Relaxed structures: Pnnm RuSb2(010) on P21212 As2SO6(001)

6 cells of RuSb2(010) on 2 of As2SO6(001), with [001] along [100]; the film is strained by −3.7% and −3.9% in the plane and +2.0% along its normal. The learned potential PET-MAD placed the film on the substrate, for up to three pairs of terminations. DFT then relaxed up to 6 Å on each side of the interface, with the rest of the substrate held and the rest of the film rigid, and the same atoms of each slab alone.

The strained slab of Pnnm RuSb2(010) alone (42 Ru and 84 Sb atoms), relaxed in r2SCAN+rVV10:
126
Lattice="9.2276 0 0 0 11.4766 0 0 0 35.84" pbc="T T F"
Sb 0.35 3.338 6.58
Sb 3.426 3.338 6.58
Sb 6.502 3.339 6.581
Sb 0.35 9.077 6.58
Sb 3.426 9.077 6.58
Sb 6.502 9.077 6.58
Ru 1.888 5.132 7.806
Ru 4.963 5.132 7.806
Ru 8.04 5.132 7.806
Ru 1.888 10.87 7.806
Ru 4.964 10.87 7.806
Ru 8.039 10.87 7.806
Sb 0.35 1.328 8.641
Sb 3.426 1.328 8.641
Sb 6.502 1.328 8.641
Sb 0.35 7.066 8.641
Sb 3.426 7.066 8.641
Sb 6.502 7.066 8.641
Sb 1.887 4.177 10.115
Sb 4.963 4.177 10.115
Sb 8.039 4.177 10.115
Sb 1.887 9.915 10.115
Sb 4.963 9.915 10.115
Sb 8.039 9.915 10.115
Ru 0.35 2.33 11.096
Ru 3.426 2.33 11.096
Ru 6.501 2.33 11.096
Ru 0.35 8.069 11.096
Ru 3.426 8.069 11.096
Ru 6.501 8.069 11.096
Sb 1.888 0.48 12.085
Sb 4.964 0.48 12.085
Sb 8.04 0.48 12.085
Sb 1.888 6.218 12.085
Sb 4.964 6.218 12.085
Sb 8.04 6.218 12.085
Sb 0.35 3.353 13.512
Sb 3.426 3.353 13.512
Sb 6.502 3.353 13.512
Sb 0.35 9.092 13.512
Sb 3.426 9.092 13.512
Sb 6.502 9.092 13.512
Ru 1.886 5.215 14.504
Ru 4.962 5.215 14.504
Ru 8.038 5.215 14.504
Ru 1.886 10.953 14.504
Ru 4.962 10.953 14.504
Ru 8.038 10.953 14.504
Sb 0.348 1.34 15.498
Sb 3.424 1.34 15.498
Sb 6.5 1.34 15.498
Sb 0.348 7.079 15.498
Sb 3.424 7.079 15.498
Sb 6.5 7.079 15.498
Sb 1.886 4.204 16.924
Sb 4.962 4.204 16.924
Sb 8.038 4.204 16.924
Sb 1.886 9.943 16.924
Sb 4.962 9.943 16.924
Sb 8.038 9.943 16.924
Ru 0.35 2.342 17.921
Ru 3.426 2.342 17.921
Ru 6.502 2.342 17.921
Ru 0.35 8.081 17.921
Ru 3.426 8.081 17.921
Ru 6.502 8.081 17.921
Sb 1.888 0.48 18.913
Sb 4.964 0.48 18.913
Sb 8.04 0.48 18.913
Sb 1.888 6.218 18.913
Sb 4.964 6.218 18.913
Sb 8.04 6.218 18.913
Sb 0.35 3.353 20.34
Sb 3.426 3.353 20.34
Sb 6.502 3.353 20.34
Sb 0.35 9.092 20.34
Sb 3.426 9.092 20.34
Sb 6.502 9.092 20.34
Ru 1.886 5.215 21.332
Ru 4.962 5.215 21.332
Ru 8.038 5.215 21.332
Ru 1.886 10.953 21.332
Ru 4.962 10.953 21.332
Ru 8.038 10.953 21.332
Sb 0.348 1.34 22.325
Sb 3.424 1.34 22.325
Sb 6.5 1.34 22.325
Sb 0.348 7.079 22.325
Sb 3.424 7.079 22.325
Sb 6.5 7.079 22.325
Sb 1.886 4.204 23.751
Sb 4.962 4.204 23.751
Sb 8.038 4.204 23.751
Sb 1.886 9.943 23.751
Sb 4.962 9.943 23.751
Sb 8.038 9.943 23.751
Ru 0.349 2.354 24.751
Ru 3.424 2.354 24.751
Ru 6.5 2.354 24.751
Ru 0.349 8.092 24.751
Ru 3.424 8.092 24.751
Ru 6.5 8.092 24.751
Sb 1.887 0.494 25.714
Sb 4.963 0.494 25.714
Sb 8.039 0.494 25.714
Sb 1.887 6.232 25.714
Sb 4.963 6.232 25.714
Sb 8.039 6.232 25.714
Sb 0.354 3.361 27.215
Sb 3.43 3.361 27.215
Sb 6.506 3.361 27.215
Sb 0.354 9.099 27.215
Sb 3.43 9.099 27.215
Sb 6.506 9.099 27.215
Ru 1.887 5.299 28.041
Ru 4.963 5.299 28.041
Ru 8.039 5.299 28.041
Ru 1.887 11.037 28.041
Ru 4.963 11.037 28.041
Ru 8.039 11.037 28.041
Sb 0.354 1.333 29.288
Sb 3.43 1.333 29.288
Sb 6.505 1.333 29.288
Sb 0.354 7.071 29.288
Sb 3.43 7.071 29.288
Sb 6.505 7.071 29.288
